Relaxed surfaces of Ag2O3 (Fdd2)

Miller indices refer to the conventional cell with roughly a = 12.9 Å, b = 10.5 Å, c = 3.7 Å. A slab's termination, or an adsorbate's site, needn't be the most stable one. Unless it was free, the lattice is the bulk crystal's, which may come from another functional.

A (100) slab with H added as an adsorbate (16 Ag, 1 H and 24 O atoms, net moment 1 μB), relaxed in r2SCAN with the first 12 atoms held:
41
Lattice="1.847 5.2484 0 -7.3882 0 0 0 0 26.2018" pbc="T T F"
O -5.824 2.669 6.021
O -2.13 2.669 6.021
Ag -3.514 1.375 6.502
Ag 0.18 1.375 6.502
O -4.882 0.011 6.825
O -1.188 0.011 6.826
Ag -5.518 3.843 7.56
Ag -1.824 3.843 7.56
O -4.126 2.502 8.159
O -0.432 2.502 8.159
O -5.118 5.093 9.148
O -1.424 5.093 9.148
Ag -0.963 1.247 9.652
Ag -4.639 1.271 9.677
O -5.892 2.637 10.287
O -2.235 2.604 10.253
Ag -1.016 4.03 10.813
Ag -4.695 4.076 10.848
O -5.141 0.232 11.321
O -1.454 0.182 11.283
O -0.525 2.795 12.347
O -4.226 2.879 12.431
Ag -1.944 1.426 12.811
Ag -5.612 1.445 12.887
O -1.297 5.228 13.38
O -6.824 0.034 13.46
Ag -0.018 3.876 13.974
Ag -3.736 3.915 14.085
O -2.325 2.472 14.494
O -6.064 2.461 14.596
O 0.558 5.062 15.44
O -3.265 5.167 15.649
Ag -2.607 1.18 16.039
Ag -6.543 1.273 16.181
O -3.667 2.604 16.831
Ag -2.205 3.901 16.992
O -0.459 2.545 17.268
Ag 0.98 3.981 17.472
O -2.8 0.053 17.63
O -6.81 0.187 17.881
H 0.066 0.882 18.34

A (100) slab with H added as an adsorbate (16 Ag, 1 H and 24 O atoms), relaxed in r2SCAN with the first 12 atoms held:
41
Lattice="1.847 5.2484 0 -7.3882 0 0 0 0 26.2018" pbc="T T F"
O -5.824 2.669 6.021
O -2.13 2.669 6.021
Ag -3.514 1.375 6.502
Ag 0.18 1.375 6.502
O -4.882 0.011 6.825
O -1.188 0.011 6.826
Ag -5.518 3.843 7.56
Ag -1.824 3.843 7.56
O -4.126 2.502 8.159
O -0.432 2.502 8.159
O -5.118 5.093 9.148
O -1.424 5.093 9.148
Ag -0.961 1.246 9.654
Ag -4.64 1.271 9.674
O -5.893 2.641 10.274
O -2.231 2.602 10.264
Ag -1.011 4.027 10.821
Ag -4.691 4.074 10.838
O -5.141 0.239 11.322
O -1.449 0.175 11.288
O -0.524 2.778 12.365
O -4.206 2.86 12.395
Ag -1.943 1.394 12.827
Ag -5.598 1.459 12.903
O -6.812 0.033 13.427
O -1.297 5.193 13.405
Ag -0.004 3.844 13.996
Ag -3.705 3.92 14.027
O -2.351 2.424 14.518
O -6.042 2.45 14.66
O 0.591 5.069 15.436
O -3.376 5.067 15.667
Ag -2.648 1.077 16.025
H -4.438 2.761 16.084
Ag -6.611 1.18 16.242
O -3.905 2.447 16.842
Ag -2.287 3.809 17.01
O -0.449 2.523 17.237
Ag 0.895 3.981 17.456
O -0.963 5.195 17.611
O -6.933 0.004 17.797

A (100) slab with H added as an adsorbate (16 Ag, 1 H and 24 O atoms, net moment 1 μB), relaxed in r2SCAN with the first 12 atoms held:
41
Lattice="1.847 5.2484 0 -7.3882 0 0 0 0 26.2018" pbc="T T F"
O -5.824 2.669 6.021
O -2.13 2.669 6.021
Ag -3.514 1.375 6.502
Ag 0.18 1.375 6.502
O -4.882 0.011 6.825
O -1.188 0.011 6.826
Ag -5.518 3.843 7.56
Ag -1.824 3.843 7.56
O -4.126 2.502 8.159
O -0.432 2.502 8.159
O -5.118 5.093 9.148
O -1.424 5.093 9.148
Ag -4.646 1.262 9.664
Ag -0.959 1.255 9.654
O -5.897 2.642 10.264
O -2.215 2.634 10.251
Ag -4.666 4.05 10.831
Ag -0.974 4.035 10.817
O -5.112 0.205 11.311
O -1.418 0.191 11.294
O -4.198 2.84 12.414
O -0.493 2.815 12.378
Ag -1.901 1.424 12.848
Ag -5.596 1.421 12.882
O -3.139 0.022 13.426
O -6.833 0.026 13.459
Ag -0.029 3.896 14.016
Ag -3.747 3.889 14.066
O -2.335 2.481 14.521
O -6.066 2.461 14.57
O 0.529 5.109 15.487
O -3.255 5.136 15.605
Ag -2.679 1.197 16.081
Ag -6.506 1.262 16.159
O -3.831 2.614 16.831
O -0.354 2.597 17.039
Ag -2.413 3.939 17.086
Ag 1.025 4.017 17.388
O -2.937 0.031 17.644
O -6.74 0.186 17.874
H 0.224 0.861 18.427

A (100) slab (16 Ag and 24 O atoms), relaxed in r2SCAN with the first 12 atoms held:
40
Lattice="1.847 5.2484 0 -7.3882 0 0 0 0 26.2018" pbc="T T F"
O -5.824 2.669 6.021
O -2.13 2.669 6.021
Ag -3.514 1.375 6.502
Ag 0.18 1.375 6.502
O -4.882 0.011 6.825
O -1.188 0.011 6.826
Ag -5.518 3.843 7.56
Ag -1.824 3.843 7.56
O -4.126 2.502 8.159
O -0.432 2.502 8.159
O -5.118 5.093 9.148
O -1.424 5.093 9.148
Ag -4.649 1.258 9.659
Ag -0.955 1.258 9.659
O -5.902 2.639 10.256
O -2.209 2.638 10.256
Ag -4.665 4.042 10.823
Ag -0.972 4.041 10.823
O -5.109 0.196 11.302
O -1.416 0.196 11.302
O -4.186 2.821 12.39
O -0.492 2.82 12.39
Ag -5.588 1.417 12.868
Ag -1.895 1.416 12.869
O -6.825 0.014 13.436
O -3.132 0.013 13.436
Ag -3.726 3.882 14.033
Ag -0.031 3.882 14.032
O -6.042 2.468 14.544
O -2.348 2.468 14.544
O -3.204 5.126 15.535
O 0.493 5.128 15.531
Ag -6.441 1.222 16.134
Ag -2.746 1.219 16.131
O -3.954 2.637 16.866
O -0.262 2.642 16.866
Ag -2.582 3.999 17.188
Ag 1.108 4.005 17.191
O -3.046 0.046 17.672
O -6.744 0.052 17.675
